Relaxed structures: C2/m BiSe2(10-1) on I4/mcm KN3(001)

2 cells of BiSe2(10-1) on 3 of KN3(001), with [010] along [1-10]; the film is strained by +2.9% and −4.5% in the plane and +0.7% along its normal. The learned potential PET-MAD placed the film on the substrate, for up to three pairs of terminations. DFT then relaxed up to 6 Å on each side of the interface, with the rest of the substrate held and the rest of the film rigid, and the same atoms of each slab alone.

The interface (32 Bi, 36 K, 108 N and 64 Se atoms), relaxed in r2SCAN+rVV10:
240
Lattice="6.0584 6.0584 0 -12.1168 6.0584 0 0 0 60.48" pbc="T T F"
N 0.84 2.202 7.01
N -6.051 3.033 7.001
N 0.008 3.033 7.001
N -6.887 3.86 6.996
N -0.828 3.86 6.996
N -5.218 8.26 7.01
N 0.84 8.26 7.01
N -6.051 9.091 7.001
N -6.887 9.919 6.996
K -0.003 0.003 8.422
K -3.022 3.035 8.425
K 3.036 3.035 8.425
K -6.061 6.061 8.422
K -0.003 6.061 8.422
K -3.022 9.093 8.425
N -0.829 2.195 10.137
N -0.001 3.029 10.133
N -5.231 3.861 10.133
N 0.827 3.861 10.133
N -6.887 8.254 10.137
N -0.829 8.254 10.137
N -6.059 9.087 10.133
N -0.001 9.087 10.133
N -5.231 9.92 10.133
N -8.255 5.228 10.216
N -2.197 5.228 10.216
N 3.862 5.228 10.216
N -9.084 6.061 10.226
N -3.026 6.061 10.226
N 3.033 6.061 10.226
N -9.915 6.891 10.222
N -3.857 6.891 10.222
N 2.201 6.891 10.222
K 0 0.005 11.938
K -3.031 3.033 11.94
K 3.028 3.033 11.94
K -6.058 6.063 11.938
K 0 6.063 11.938
K -3.031 9.091 11.94
N 0.836 2.193 13.682
N -6.058 3.029 13.682
N 0 3.029 13.682
N -6.894 3.865 13.682
N -0.836 3.865 13.682
N -9.923 5.223 13.682
N -3.865 5.223 13.682
N 2.193 5.223 13.682
N -9.088 6.058 13.682
N -3.029 6.058 13.682
N 3.029 6.058 13.682
N -8.252 6.894 13.682
N -2.193 6.894 13.682
N 3.865 6.894 13.682
N -5.223 8.252 13.682
N 0.836 8.252 13.682
N -6.058 9.088 13.682
N -6.894 9.923 13.682
K 0 0 15.409
K -3.029 3.029 15.409
K 3.029 3.029 15.409
K -6.058 6.058 15.409
K 0 6.058 15.409
K -3.029 9.088 15.409
N -0.836 2.193 17.135
N -6.058 3.029 17.135
N 0 3.029 17.135
N -5.223 3.865 17.135
N 0.836 3.865 17.135
N -8.252 5.223 17.135
N -2.194 5.223 17.135
N 3.865 5.223 17.135
N -9.088 6.058 17.135
N -3.029 6.058 17.135
N 3.029 6.058 17.135
N -9.923 6.894 17.135
N -3.865 6.894 17.135
N 2.193 6.894 17.135
N -6.894 8.252 17.135
N -0.836 8.252 17.135
N -6.058 9.088 17.135
N -5.223 9.923 17.135
K 0 0 18.862
K -3.029 3.029 18.862
K 3.029 3.029 18.862
K -6.058 6.058 18.862
K 0 6.058 18.862
K -3.029 9.088 18.862
N 0.836 2.193 20.589
N -6.058 3.029 20.589
N 0 3.029 20.589
N -6.894 3.865 20.589
N -0.836 3.865 20.589
N -9.923 5.223 20.589
N -3.865 5.223 20.589
N 2.193 5.223 20.589
N -9.088 6.058 20.589
N -3.029 6.058 20.589
N 3.029 6.058 20.589
N -8.252 6.894 20.589
N -2.193 6.894 20.589
N 3.865 6.894 20.589
N -5.223 8.252 20.589
N 0.836 8.252 20.589
N -6.058 9.088 20.589
N -6.894 9.923 20.589
K -3.043 3.038 22.226
K -0.001 6.078 22.281
K -9.047 9.075 22.323
K -6.051 12.058 22.343
K -6.065 6.078 22.395
K -3.039 9.093 22.457
N -0.785 2.166 23.905
N 0.049 2.995 23.934
N -2.203 5.304 23.902
N 2.231 6.839 23.932
N -6.064 3.033 24.043
N 0.884 3.821 23.972
N -5.245 3.879 23.997
N 3.063 6.012 24.017
N -3.049 6.116 24.017
N -9.922 6.859 24.008
N 3.893 5.185 24.112
N -9.089 6.036 24.121
N -3.892 6.923 24.14
N -0.824 8.25 24.095
N -8.256 5.215 24.24
N -6.881 8.241 24.245
N -6.061 9.084 24.317
N -5.243 9.926 24.388
K -2.937 3.089 25.423
K 0.059 5.942 25.683
K -9.141 8.934 25.847
K -0.024 0.164 25.955
K -6.111 6.022 26.073
K -3.072 9.26 26.355
N -3.754 5.116 26.969
N -2.916 5.932 26.979
N 2.916 6.06 27.023
N -2.074 6.752 27.045
N 3.573 7.046 26.978
N 2.266 5.099 27.085
N -9.643 6.197 27.163
N -8.732 6.741 27.642
N -7.789 7.309 28.09
Se -0.808 3.694 28.582
Bi -3.247 2.669 28.978
Se -7.573 4.075 29.282
Se -4.467 7.467 29.293
Bi -1.627 6.196 29.823
Se 3.114 6.387 30.242
Bi -7.168 6.54 30.43
Se -10.058 6.694 30.606
Se -6.746 9.796 30.649
Bi -3.783 9.501 30.966
Se 0.878 6.882 31.064
Se -2.775 4.059 31.338
Se -4.748 4.895 32.347
Se -1.699 7.723 32.363
Se -10.358 7.445 32.822
Se -7.283 10.462 32.853
Bi -1.208 1.229 33.049
Bi 1.829 4.373 33.094
Se -7.973 5.205 33.416
Se -5.051 8.196 33.537
Se -0.873 4.075 34.096
Se 2.14 7.099 34.102
Bi -3.196 6.399 34.383
Bi -6.264 3.361 34.458
Bi -7.233 7.373 35.261
Bi -4.204 10.402 35.261
Se -0.485 0.605 35.641
Se 2.544 3.634 35.641
Se -5.458 5.56 36.221
Se -2.429 8.589 36.221
Bi -0.194 3.331 36.627
Bi 2.836 6.361 36.627
Se -3.184 3.302 36.74
Se -0.155 6.331 36.74
Se -8.728 5.868 37.317
Se -5.699 8.898 37.317
Se -10.223 7.278 38.432
Se -7.194 10.307 38.432
Se -3.656 3.79 39.011
Se -0.627 6.819 39.011
Bi -6.656 3.742 39.124
Bi -3.627 6.771 39.124
Se -1.38 1.527 39.529
Se 1.649 4.556 39.529
Se -6.355 6.475 40.112
Se -3.325 9.504 40.112
Bi -8.691 8.802 40.487
Bi -5.662 11.831 40.487
Bi -0.577 3.747 41.31
Bi 2.452 6.776 41.31
Se -5.947 3.037 41.69
Se -2.917 6.066 41.69
Se 1.198 1.934 42.27
Se 4.227 4.963 42.27
Bi -5.655 5.763 42.676
Bi -2.626 8.793 42.676
Se -8.645 5.734 42.789
Se -5.616 8.764 42.789
Se -2.072 2.242 43.366
Se 0.957 5.271 43.366
Se -3.568 3.651 44.482
Se -0.538 6.681 44.482
Se -9.117 6.222 45.06
Se -6.088 9.251 45.06
Bi 0 0.116 45.173
Bi 3.029 3.145 45.173
Se -6.841 3.959 45.578
Se -3.812 6.988 45.578
Se 0.301 2.848 46.161
Se 3.33 5.878 46.161
Bi -2.035 5.176 46.536
Bi 0.994 8.205 46.536
Bi -6.038 6.179 47.359
Bi -3.009 9.208 47.359
Se -8.389 8.537 47.724
Se -5.36 11.566 47.724
Se -4.244 4.367 48.293
Se -1.214 7.396 48.293
Bi 0.993 2.212 48.731
Bi 4.022 5.241 48.731
Se -2.003 2.119 49.049
Se 1.026 5.148 49.049
Se -7.722 4.84 49.273
Se -4.693 7.87 49.273
Bi -5.697 3.075 50.703
Bi -2.668 6.104 50.703
Se -2.741 2.849 51.16
Se 0.289 5.878 51.16
Se -7.939 8.419 51.228
Se -4.91 11.448 51.228
Bi -8.113 5.761 52.044
Bi -5.083 8.79 52.044
Se -5.159 5.312 52.292
Se -2.129 8.341 52.292
Se -8.744 8.101 53.451
Se -5.715 11.13 53.451

The strained slab of C2/m BiSe2(10-1) alone (32 Bi and 64 Se atoms), relaxed in r2SCAN+rVV10:
96
Lattice="6.0584 6.0584 0 -12.1168 6.0584 0 0 0 40.32" pbc="T T F"
Se -1.75 4.098 7.344
Bi -3.934 2.923 8.369
Se 2.971 6.499 8.793
Se -7.534 4.296 8.903
Se -4.303 7.306 8.927
Bi -1.811 6.051 9.238
Se -6.641 9.734 10.128
Se -9.789 6.674 10.228
Se 1.096 6.563 10.28
Bi -7.001 6.412 10.464
Bi -3.621 9.426 10.552
Se -2.844 3.84 10.753
Se -4.627 4.754 11.991
Se -1.533 7.614 11.98
Se -7.266 10.439 12.294
Se -10.3 7.464 12.401
Bi -1.104 1.242 12.605
Bi 1.882 4.406 12.575
Se -7.945 5.115 13.016
Se -5.015 8.148 13.068
Se -0.866 4.049 13.599
Se 2.18 7.084 13.605
Bi -6.253 3.181 14.012
Bi -3.135 6.378 13.963
Bi -7.23 7.363 14.792
Bi -4.201 10.393 14.792
Se -0.482 0.595 15.171
Se 2.547 3.624 15.171
Se -5.455 5.55 15.752
Se -2.426 8.579 15.752
Bi -0.191 3.321 16.158
Bi 2.838 6.351 16.158
Se -3.181 3.292 16.27
Se -0.152 6.321 16.27
Se -8.725 5.858 16.847
Se -5.696 8.887 16.847
Se -10.22 7.268 17.963
Se -7.191 10.297 17.963
Se -3.653 3.78 18.541
Se -0.624 6.809 18.541
Bi -6.653 3.732 18.654
Bi -3.624 6.761 18.654
Se -1.377 1.517 19.059
Se 1.652 4.546 19.059
Se -6.352 6.465 19.643
Se -3.323 9.494 19.643
Bi -8.688 8.792 20.017
Bi -5.659 11.821 20.017
Bi -0.575 3.737 20.841
Bi 2.455 6.766 20.841
Se -5.944 3.027 21.22
Se -2.914 6.056 21.22
Se 1.201 1.924 21.801
Se 4.23 4.953 21.801
Bi -5.652 5.753 22.207
Bi -2.623 8.783 22.207
Se -8.643 5.724 22.32
Se -5.613 8.754 22.32
Se -2.069 2.232 22.896
Se 0.96 5.261 22.896
Se -3.565 3.642 24.012
Se -0.536 6.671 24.012
Se -9.114 6.212 24.591
Se -6.085 9.241 24.591
Bi 0.002 0.106 24.703
Bi 3.032 3.135 24.703
Se -6.838 3.949 25.108
Se -3.809 6.978 25.108
Se 0.304 2.838 25.692
Se 3.333 5.868 25.692
Bi -2.033 5.166 26.066
Bi 0.996 8.195 26.066
Bi -6.036 6.169 26.89
Bi -3.006 9.198 26.89
Se -8.386 8.527 27.254
Se -5.357 11.556 27.254
Se -4.241 4.357 27.824
Se -1.212 7.386 27.824
Bi 0.996 2.202 28.262
Bi 4.025 5.231 28.262
Se -2 2.109 28.579
Se 1.029 5.138 28.579
Se -7.72 4.83 28.803
Se -4.69 7.86 28.803
Bi -5.694 3.065 30.233
Bi -2.665 6.094 30.233
Se -2.738 2.839 30.69
Se 0.291 5.868 30.69
Se -7.936 8.409 30.758
Se -4.907 11.438 30.758
Bi -8.11 5.751 31.574
Bi -5.08 8.78 31.574
Se -5.156 5.302 31.822
Se -2.127 8.331 31.822
Se -8.741 8.091 32.981
Se -5.712 11.12 32.981
